Relaxed point defects in MoWO6 (P-1)

Each is one defect in a periodic cell, named by the atoms that it adds and removes. Nearby atoms may have rearranged, and its site needn't be the most stable one. Unless it was free, the lattice is the bulk crystal's, which may come from another functional.

One O vacancy (Mo8O47W8), relaxed in r2SCAN:
63
Lattice="7.329 7.491 0.0346 -7.3859 7.5211 0.0268 14.5556 7.4941 7.7922" pbc="T T T"
O -1.974 3.878 0.081
O -1.935 7.221 0.087
O 5.21 7.203 0.068
O -5.268 8.005 0.126
O -1.986 11.391 0.113
O 1.587 5.658 1.469
W 1.785 3.922 1.624
Mo 1.919 7.798 1.63
O 1.576 13.251 1.594
W 1.783 11.476 1.674
Mo -1.815 7.259 1.821
Mo 5.523 7.293 1.779
O 7.273 7.742 1.766
O -2.045 9.314 1.867
O 5.107 9.295 1.875
O 7.299 10.934 1.851
O -0.033 11.082 1.868
O 0.117 7.679 1.981
O 3.637 3.935 2.075
Mo 9.216 7.671 2.131
O 2.074 9.489 2.14
O 3.634 11.562 2.123
W 5.471 3.526 2.216
O 5.695 5.576 2.193
W 5.433 11.015 2.248
O 5.778 13.037 2.226
O 3.681 14.759 2.21
O 3.468 7.191 2.311
O 9.36 9.397 2.316
O 8.949 11.598 3.82
O 8.888 7.23 3.893
O 5.608 7.632 3.929
O 1.637 11.619 3.853
O 5.569 10.947 3.997
O 12.911 10.96 4.002
O 5.677 15.122 3.979
O 10.929 7.724 5.54
O 8.807 9.433 5.497
O 8.768 16.866 5.519
W 9.096 11.529 5.565
W 9.08 18.967 5.636
Mo 8.989 7.698 5.681
O 10.89 11.033 5.707
O 5.162 13.065 5.687
O 12.502 13.062 5.701
Mo 5.317 14.833 5.655
Mo 12.671 14.826 5.654
O 10.87 15.253 5.702
O 10.89 18.471 5.756
O 9.315 13.283 5.892
O 7.248 11.512 5.985
O 14.594 11.456 5.992
O 14.587 14.726 6.048
O 16.704 13.144 6.073
O 12.95 9.294 6.169
W 12.767 11.063 6.152
O 7.254 14.77 6.172
Mo 9.006 15.262 6.226
O 12.973 16.798 6.205
W 12.743 18.564 6.186
O 16.528 10.953 7.725
O 16.678 15.416 7.699
O 16.511 18.633 7.744
